Relaxed structures: Fm-3m KI(100) on P2/c InNbO4(11-1)

4 cells of KI(100) on 2 of InNbO4(11-1), with [001] along [101]; the film is strained by +0.5% and −3.8% in the plane and +0.5% along its normal. The learned potential PET-MAD placed the film on the substrate, for up to three pairs of terminations. DFT then relaxed up to 6 Å on each side of the interface, with the rest of the substrate held and the rest of the film rigid, and the same atoms of each slab alone.

The interface (24 I, 24 In, 24 K, 24 Nb and 96 O atoms), relaxed in r2SCAN+rVV10:
192
Lattice="7.0076 0 0 -0.4238 13.5831 0 0 0 50.4" pbc="T T F"
O 1.975 0.881 6.598
O 5.267 7.673 6.598
O 4.653 0.945 6.714
O 0.938 7.737 6.714
O 0.054 2.971 6.831
O 3.346 9.763 6.831
In 5.079 2.922 7.425
O 3.008 3.462 7.403
O 5.282 5.137 7.42
In 1.363 9.713 7.425
O 6.3 10.253 7.403
O 1.566 11.928 7.42
Nb 6.755 6.6 7.553
Nb 3.039 13.391 7.553
Nb 1.466 2.264 7.713
Nb 4.758 9.056 7.713
In 3.286 5.564 7.963
In 6.577 12.356 7.963
O 1.164 5.489 8.292
O 4.456 12.281 8.292
O 0.148 0.765 8.619
O 3.44 7.556 8.619
O 2.968 0.903 8.947
O 6.26 7.694 8.947
O 5.294 2.723 9.536
O 1.578 9.514 9.536
O 1.073 2.823 9.66
O 4.365 9.614 9.66
O 3.444 4.837 9.988
O -0.272 11.629 9.988
Nb 6.754 1.394 10.448
Nb 3.039 8.186 10.448
In 1.346 4.743 10.46
In 4.638 11.535 10.46
O 6.276 5.279 10.598
O 2.56 12.071 10.598
O 5.327 0.169 10.74
O 1.611 6.96 10.74
Nb 4.884 4.047 10.928
Nb 1.168 10.839 10.928
In 3.247 0.681 10.99
In 6.54 7.473 10.99
O 1.132 0.583 11.437
O 4.424 7.375 11.437
O 3.445 2.637 11.686
O -0.271 9.429 11.686
O 6.268 2.737 11.848
O 2.553 9.528 11.848
O 1.587 4.571 12.587
O 4.879 11.362 12.587
O 4.411 4.67 12.748
O 0.695 11.462 12.748
O 6.732 6.735 13.005
O 3.017 13.527 13.005
Nb 2.999 3.241 13.517
In 4.645 6.62 13.527
Nb 6.291 10.033 13.517
In 0.929 13.412 13.527
O 6.273 0.347 13.659
O 2.557 7.138 13.659
O 1.583 2.036 13.807
O 4.874 8.828 13.807
In 6.503 2.554 13.94
Nb 1.141 5.933 13.95
In 2.787 9.346 13.94
Nb 4.433 12.725 13.95
O 4.415 2.439 14.462
O 0.699 9.231 14.462
O 6.737 4.504 14.718
O 3.021 11.296 14.718
O 2.553 4.604 14.88
O 5.845 11.395 14.88
O 4.879 6.438 15.619
O 1.163 13.229 15.619
O 0.695 6.537 15.78
O 3.987 13.329 15.78
O 6.732 1.811 16.037
O 3.017 8.602 16.037
Nb 6.291 5.108 16.549
Nb 2.575 11.899 16.549
In 4.645 1.696 16.559
In 0.929 8.487 16.559
O 2.557 2.213 16.691
O 5.849 9.005 16.691
O 4.875 3.903 16.84
O 1.159 10.694 16.84
Nb 1.141 1.008 16.982
In 2.787 4.421 16.972
Nb 4.433 7.8 16.982
In 6.079 11.212 16.972
O 0.699 4.306 17.494
O 3.991 11.097 17.494
O 3.021 6.371 17.75
O 6.313 13.162 17.75
O 5.845 6.47 17.912
O 2.129 13.262 17.912
O 4.875 1.511 18.647
O 1.178 8.315 18.659
O 0.687 1.604 18.812
O 3.984 8.402 18.799
O 3.012 3.686 19.059
O 6.318 10.464 19.066
In 4.195 10.364 19.475
Nb 6.273 0.174 19.589
In 0.917 3.563 19.556
Nb 2.547 7.019 19.581
O 2.116 10.861 19.744
O 5.841 4.074 19.764
O 1.171 5.767 19.898
O 4.427 12.553 19.924
Nb 4.398 2.854 20.024
In 6.107 6.274 20.028
In 2.318 13.082 20.038
Nb 0.69 9.656 20.067
O 4.012 6.193 20.474
O 0.226 12.971 20.589
O 2.97 1.471 20.75
O 6.378 8.201 20.813
O 5.825 1.522 20.946
O 2.146 8.302 21.011
O 4.496 10.072 21.495
O 1.186 3.456 21.639
O 3.989 3.474 21.861
O 0.262 10.299 21.873
O 2.534 12.354 22.125
O 6.282 5.524 22.254
In 4.132 5.478 22.461
Nb 2.557 2.017 22.674
Nb 5.965 8.798 22.716
In 0.459 12.235 22.738
Nb 3.959 11.261 22.796
In 5.954 1.275 23.04
O 4.48 7.578 22.993
O 1.057 0.838 23.064
Nb 0.626 4.474 23.122
O 2.191 5.894 23.142
O 5.366 12.67 23.056
In 2.41 8.115 23.202
O 3.941 1.182 23.458
O 0.371 8.13 23.666
O 2.772 10.202 23.732
O 6.454 3.186 23.772
O 5.395 10.133 23.895
O 2.17 3.328 23.993
I 0.698 12.047 25.703
K 1.003 1.915 26.047
K 3.661 4.577 26.038
I 0.125 5.33 26.127
K -0.112 8.696 26.188
K 4.12 11.463 26.209
I 3.356 8.029 26.29
I 4.65 1.313 26.569
I 0.783 1.639 29.7
I 3.899 4.914 29.659
K 0.387 5.028 29.659
K 3.705 8.28 29.746
I 0.202 8.458 29.693
I 3.86 11.672 29.689
K 0.366 11.856 29.677
K 4.271 1.532 29.843
K 0.588 1.582 33.223
I 4.091 1.582 33.223
I 0.482 4.977 33.223
K 3.985 4.977 33.223
K 0.376 8.373 33.223
I 3.879 8.373 33.223
I 0.27 11.769 33.223
K 3.773 11.769 33.223
I 0.588 1.582 36.746
K 4.091 1.582 36.746
K 0.482 4.977 36.746
I 3.985 4.977 36.746
I 0.376 8.373 36.746
K 3.879 8.373 36.746
K 0.27 11.769 36.746
I 3.773 11.769 36.746
I 4.098 1.59 40.24
I 0.488 4.985 40.24
I 3.886 8.381 40.24
I 0.277 11.777 40.24
K 0.596 1.587 40.267
K 3.994 4.982 40.267
K 0.384 8.378 40.267
K 3.782 11.774 40.267
K 4.095 1.587 43.723
K 0.485 4.983 43.723
K 3.883 8.379 43.723
K 0.273 11.774 43.723
I 0.59 1.59 43.786
I 3.987 4.986 43.786
I 0.378 8.382 43.786
I 3.776 11.777 43.786

The strained slab of Fm-3m KI(100) alone (24 I and 24 K atoms), relaxed in r2SCAN+rVV10:
48
Lattice="7.0076 0 0 -0.4238 13.5831 0 0 0 30.72" pbc="T T F"
K 0.598 1.596 6.624
I 4.1 1.599 6.56
I 0.491 4.995 6.56
K 3.996 4.992 6.624
K 0.386 8.388 6.624
I 3.889 8.391 6.56
I 0.279 11.786 6.56
K 3.784 11.784 6.624
I 0.597 1.594 10.105
K 4.101 1.592 10.077
K 0.491 4.988 10.077
I 3.995 4.99 10.105
I 0.385 8.386 10.105
K 3.889 8.384 10.077
K 0.279 11.779 10.077
I 3.783 11.781 10.105
K 0.594 1.59 13.597
I 4.098 1.59 13.597
I 0.488 4.986 13.597
K 3.992 4.986 13.597
K 0.382 8.382 13.597
I 3.886 8.382 13.597
I 0.276 11.777 13.597
K 3.78 11.777 13.597
I 0.594 1.59 17.121
K 4.098 1.59 17.121
K 0.488 4.986 17.121
I 3.992 4.986 17.121
I 0.382 8.382 17.121
K 3.886 8.382 17.121
K 0.276 11.777 17.121
I 3.78 11.777 17.121
K 0.603 1.595 20.642
I 4.105 1.598 20.615
I 0.495 4.994 20.615
K 4.001 4.991 20.642
K 0.391 8.386 20.642
I 3.893 8.389 20.615
I 0.283 11.785 20.615
K 3.789 11.782 20.642
K 4.101 1.595 24.098
K 0.492 4.991 24.098
K 3.89 8.387 24.098
K 0.28 11.783 24.098
I 0.596 1.598 24.16
I 3.994 4.994 24.16
I 0.384 8.39 24.16
I 3.782 11.786 24.16
